Relaxed surfaces of BaOsGa3 (Pm-3m)

Miller indices refer to the conventional cell with roughly a = 4.9 Å. A slab's termination, or an adsorbate's site, needn't be the most stable one. Unless it was free, the lattice is the bulk crystal's, which may come from another functional.

A (310) slab (22 Ba, 66 Ga and 22 Os atoms), relaxed in r2SCAN:
110
Lattice="9.6982 0 0 0 15.3342 0 0 0 32.6676" pbc="T T F"
Ga 2.425 12.969 7.801
Ga 4.854 2.839 8.474
Ga 9.693 2.839 8.474
Ba 0.2 10.571 8.483
Ba 4.649 10.571 8.483
Ga 2.425 5.488 8.552
Os 2.425 3.098 8.827
Os 7.274 2.795 9.046
Ga 7.274 0.428 9.119
Ga 2.425 0.705 9.064
Ga 7.274 8.803 9.325
Ga 2.425 7.937 9.374
Ga 4.892 13.732 9.935
Ga 9.655 13.732 9.935
Ba 5.24 6.039 9.972
Ba 9.307 6.039 9.972
Os 2.425 13.78 10.075
Os 7.274 13.648 10.35
Ga 7.274 11.29 10.628
Ga 2.425 11.509 10.904
Ga 2.425 3.964 10.975
Ga 7.274 3.736 11.141
Ba 0.02 1.477 11.493
Ba 4.83 1.477 11.493
Ga 4.851 9.105 11.68
Ga 9.696 9.105 11.68
Os 2.425 9.229 11.696
Os 7.274 9.107 11.827
Ga 2.425 6.825 12.169
Ga 2.425 14.492 12.364
Ga 7.274 14.556 12.483
Ga 7.274 6.874 12.651
Ba 4.947 12.208 13.139
Ba 9.6 12.208 13.139
Ga 0.001 4.603 13.307
Os 2.425 4.624 13.305
Ga 4.848 4.603 13.307
Os 7.274 4.59 13.435
Ga 2.425 2.305 13.988
Ga 2.425 9.988 13.96
Ga 7.274 2.269 14.051
Ga 7.274 9.888 14.09
Ga 0 15.318 14.745
Os 2.425 15.308 14.661
Ga 4.849 15.318 14.745
Ba 0.071 7.655 14.79
Ba 4.778 7.655 14.79
Os 7.274 15.308 14.792
Ga 2.425 13.025 15.495
Ga 2.425 5.376 15.587
Ga 7.274 13.017 15.571
Ga 7.274 5.423 15.691
Ba 0 3.067 16.334
Ba 4.849 3.067 16.334
Ga 0 10.734 16.334
Os 2.425 10.732 16.287
Ga 4.849 10.734 16.334
Os 7.274 10.735 16.381
Ga 2.425 0.711 16.977
Ga 7.274 0.758 17.08
Ga 2.425 8.451 17.096
Ga 7.274 8.443 17.172
Ga 0 6.149 17.922
Ga 4.849 6.149 17.922
Os 2.425 6.16 17.876
Ba 4.92 13.813 17.878
Ba 9.627 13.813 17.878
Os 7.274 6.16 18.007
Ga 2.425 3.865 18.617
Ga 2.425 11.58 18.578
Ga 7.274 3.828 18.68
Ga 7.274 11.48 18.707
Os 2.425 1.543 19.233
Ga -0.001 1.53 19.36
Ga 4.85 1.53 19.36
Os 7.274 1.51 19.363
Ba 0.098 9.26 19.529
Ba 4.751 9.26 19.529
Ga 2.425 14.594 20.017
Ga 2.425 6.912 20.185
Ga 7.274 6.976 20.303
Ga 7.274 14.643 20.498
Os 2.425 12.361 20.841
Os 7.274 12.239 20.971
Ga 0.002 12.362 20.988
Ga 4.847 12.362 20.988
Ba 4.869 4.657 21.175
Ba 9.679 4.657 21.175
Ga 2.425 2.398 21.527
Ga 7.274 2.169 21.693
Ga 7.274 9.959 21.764
Ga 2.425 10.178 22.039
Os 2.425 7.82 22.317
Os 7.274 7.688 22.592
Ba 0.391 0.094 22.695
Ba 4.458 0.094 22.695
Ga 0.043 7.736 22.733
Ga 4.806 7.736 22.733
Ga 2.425 12.664 23.343
Ga 7.274 13.531 23.294
Ga 2.425 5.705 23.548
Os 2.425 3.338 23.622
Ga 7.274 5.429 23.604
Os 7.274 3.036 23.841
Ga 7.274 0.646 24.116
Ga 0.005 3.295 24.193
Ga 4.844 3.295 24.193
Ba 5.049 10.897 24.185
Ba 9.498 10.897 24.185
Ga 7.274 8.498 24.867

A (210) slab (12 Ba, 36 Ga and 12 Os atoms), relaxed in r2SCAN:
60
Lattice="9.6982 0 0 0 10.8429 0 0 0 28.8115" pbc="T T F"
Ba 0.156 6.575 7.865
Ga 2.411 1.209 8.353
Ga 0.043 9.78 8.767
Ga 7.38 4.472 8.85
Ga 4.958 9.546 8.893
Ga 2.022 3.886 8.958
Os 2.486 9.794 9.16
Os 7.375 9.646 9.406
Ba 5.093 2.098 9.829
Ga 2.681 7.493 9.787
Ba 9.34 2.023 9.877
Ga 7.126 7.382 9.869
Ga 4.894 5.362 10.91
Os 2.477 5.343 10.977
Ga 0.039 5.262 11.074
Ga 2.442 0.137 11.16
Os 7.315 5.295 11.159
Ga 7.219 0.027 11.356
Ba 9.689 8.614 11.941
Ga 2.397 3.172 12.039
Ba 4.834 8.648 12.155
Ga 7.284 3.229 12.366
Ga 2.397 6.416 13.118
Ga 7.285 6.422 13.285
Os 2.368 1.133 13.378
Ga 9.642 1.105 13.376
Ga 4.791 1.103 13.452
Os 7.212 1.119 13.561
Ba 4.834 4.358 14.333
Ga 2.378 9.777 14.347
Ba 9.683 4.316 14.478
Ga 7.228 9.74 14.465
Os 2.363 7.555 15.251
Os 7.217 7.542 15.434
Ga 4.792 7.57 15.436
Ga 9.64 7.572 15.359
Ga 2.436 2.252 15.527
Ga 7.247 2.259 15.694
Ga 2.435 5.445 16.446
Ba 9.683 0.026 16.656
Ga 7.246 5.502 16.772
Ba 4.84 0.06 16.87
Ga 2.37 8.647 17.456
Os 2.466 3.379 17.652
Ga 4.888 3.412 17.737
Ga 7.291 8.537 17.651
Os 7.326 3.331 17.834
Ga 0.045 3.312 17.901
Ga 2.277 1.293 18.943
Ba 4.491 6.651 18.934
Ga 7.53 1.181 19.025
Ba 0.243 6.576 18.982
Os 2.525 9.871 19.406
Os 7.335 9.723 19.651
Ga 6.871 4.788 19.853
Ga 0.109 9.971 19.918
Ga 2.531 4.202 19.961
Ga 4.892 9.737 20.045
Ga 7.26 7.465 20.458
Ba 5.005 2.099 20.947

A (310) slab (7 Ba, 21 Ga and 7 Os atoms), relaxed in r2SCAN with the first 15 atoms held:
35
Lattice="4.8491 0 0 0 15.3342 0 0 0 25.7672" pbc="T T F"
Ba 0 6.134 10.967
Ga 0 13.801 10.967
Os 2.425 13.801 10.967
Ga 2.425 3.834 11.734
Ga 2.425 11.501 11.734
Ba 0 1.533 12.5
Ga 0 9.201 12.5
Os 2.425 9.201 12.5
Ga 2.425 6.9 13.267
Ga 2.425 14.567 13.267
Ga 0 4.6 14.034
Os 2.425 4.6 14.034
Ba 0 12.267 14.034
Ga 2.425 2.3 14.8
Ga 2.425 9.967 14.8
Ga 0 7.383 7.701
Ba 0 0.095 7.866
Os 2.425 7.52 8.102
Ga 2.425 5.183 8.415
Ga 2.425 13.219 8.557
Ba 0 10.622 8.986
Ga 0 3.123 9.244
Os 2.425 3.041 9.566
Ga 2.425 0.744 10.089
Ga 2.425 8.493 10.175
Os 2.425 0.037 15.536
Ga 0 15.316 15.701
Ba 0 7.807 15.963
Ga 2.425 5.277 16.402
Ga 2.425 13.233 16.717
Os 2.425 10.888 16.919
Ba 0 3.165 17.292
Ga 0 11.071 17.276
Ga 2.425 0.935 17.812
Ga 2.425 9.559 18.846

A (311) slab (7 Ba, 21 Ga and 7 Os atoms), relaxed in r2SCAN with the first 11 atoms held:
35
Lattice="6.8577 0 0 3.4288 11.3721 0 0 0 26.0344" pbc="T T F"
Os 3.429 9.304 11.555
Ga 3.429 2.068 12.286
Ba 6.858 2.068 12.286
Ga 5.143 7.754 12.286
Ga 8.572 7.754 12.286
Os 6.858 6.203 13.017
Ga 1.714 4.652 13.748
Ga 5.143 4.652 13.748
Ga 3.429 10.338 13.748
Ba 6.858 10.338 13.748
Os 3.429 3.101 14.479
Ba 6.858 0.188 7.741
Ga 6.858 10.967 8.109
Os 6.858 3.89 8.949
Ba 6.858 7.92 9.082
Ga 3.429 8.602 9.15
Ga 1.862 2.525 9.207
Ga 4.995 2.525 9.207
Os 3.429 0.936 10.194
Ba 3.429 5.244 10.484
Ga 5.149 10.734 10.696
Ga 8.567 10.734 10.696
Ga 6.858 5.177 10.83
Ga 6.858 7.268 15.192
Ba 3.429 7.318 15.272
Ga 1.735 1.589 15.45
Ga 5.123 1.589 15.45
Os 3.429 11.367 15.807
Ga 3.429 4.072 16.698
Ga 5.178 10.07 16.904
Ga 8.537 10.07 16.904
Ba 6.858 4.467 17.08
Os 6.858 8.278 17.285
Ga 4.788 7.729 18.375
Ga 8.927 7.729 18.375

A (311) slab (7 Ba, 21 Ga and 7 Os atoms), relaxed in r2SCAN with the first 15 atoms held:
35
Lattice="6.8577 0 0 3.4288 11.3721 0 0 0 25.3034" pbc="T T F"
Os 3.429 3.101 10.824
Ga 1.714 1.551 11.555
Ga 5.143 1.551 11.555
Ba 3.429 7.237 11.555
Ga 6.858 7.237 11.555
Os 0 0 12.286
Ga 3.429 4.135 13.017
Ba 6.858 4.135 13.017
Ga 5.143 9.821 13.017
Ga 8.572 9.821 13.017
Os 6.858 8.271 13.748
Ba 3.429 1.034 14.479
Ga 6.858 1.034 14.479
Ga 5.143 6.72 14.479
Ga 8.572 6.72 14.479
Os 3.429 8.978 8.232
Ba 6.858 2.007 8.397
Ga 4.992 7.215 8.433
Ga 8.723 7.215 8.433
Ga 3.429 1.961 8.675
Os 6.858 6.124 9.538
Ba 6.858 9.976 9.463
Ga 1.775 4.603 9.891
Ga 5.083 4.603 9.891
Ga 3.429 10.396 10.06
Os 3.429 5.175 15.148
Ga 1.822 3.583 16.085
Ga 5.036 3.583 16.085
Ga 6.858 8.979 16.143
Ba 3.429 9.658 16.334
Os 6.858 2.037 16.581
Ga 3.429 6.585 17.169
Ba 6.858 5.983 17.541
Ga 2.119 1.339 17.582
Ga 4.739 1.339 17.582

A (111) slab (6 Ba, 18 Ga and 6 Os atoms), relaxed in r2SCAN with the first 10 atoms held:
30
Lattice="6.8577 0 0 3.4288 5.9389 0 0 0 31.1979" pbc="T T F"
Os 3.429 1.98 13.499
Ga 1.714 0.99 14.899
Ga 5.143 0.99 14.899
Ga 3.429 3.959 14.899
Ba 6.858 3.959 14.899
Os 0 0 16.299
Ba 3.429 1.98 17.699
Ga 6.858 1.98 17.699
Ga 5.143 4.949 17.699
Ga 8.572 4.949 17.699
Os 0 0 8.35
Ba 3.429 1.98 8.36
Ga 6.858 2.183 9.145
Ga 5.32 4.847 9.145
Ga 8.396 4.847 9.145
Os 6.858 3.959 10.852
Ba 0 0 11.637
Ga 3.429 0.054 12.052
Ga 1.761 2.943 12.052
Ga 5.097 2.943 12.052
Os 6.858 3.959 19.17
Ba 0 0 20.235
Ga 5.149 2.973 20.644
Ga 8.566 2.973 20.644
Ga 6.858 5.932 20.644
Os 3.429 1.98 22.025
Ga 1.362 0.786 23.066
Ga 5.496 0.786 23.066
Ga 3.429 4.367 23.066
Ba 6.858 3.959 23.537

A (111) slab (8 Ba, 24 Ga and 8 Os atoms), relaxed in r2SCAN with the first 10 atoms held:
40
Lattice="6.8577 0 0 3.4288 5.9389 0 0 0 36.7972" pbc="T T F"
Os 0 0 16.299
Ba 3.429 1.98 17.699
Ga 6.858 1.98 17.699
Ga 5.143 4.949 17.699
Ga 8.572 4.949 17.699
Os 6.858 3.959 19.099
Ba 0 0 20.498
Ga 3.429 0 20.498
Ga 1.714 2.969 20.498
Ga 5.143 2.969 20.498
Os 0 0 8.38
Ba 3.429 1.98 8.364
Ga 6.858 2.193 9.157
Ga 5.328 4.843 9.157
Ga 8.388 4.843 9.157
Os 6.858 3.959 10.882
Ba 0 0 11.628
Ga 3.429 0.061 12.074
Ga 1.767 2.939 12.074
Ga 5.09 2.939 12.074
Os 3.429 1.98 13.548
Ga 1.694 0.978 14.879
Ga 5.164 0.978 14.879
Ga 3.429 3.983 14.879
Ba 6.858 3.959 14.864
Os 3.429 1.98 21.914
Ga 1.627 0.939 23.209
Ga 5.231 0.939 23.209
Ga 3.429 4.06 23.209
Ba 6.858 3.959 23.375
Os 0 0 24.797
Ba 3.429 1.98 25.713
Ga 6.858 1.954 26.28
Ga 5.121 4.962 26.28
Ga 8.594 4.962 26.28
Os 6.858 3.959 27.629
Ga 3.429 0.423 28.608
Ga 2.081 2.758 28.608
Ga 4.777 2.758 28.608
Ba 0 0 29.177
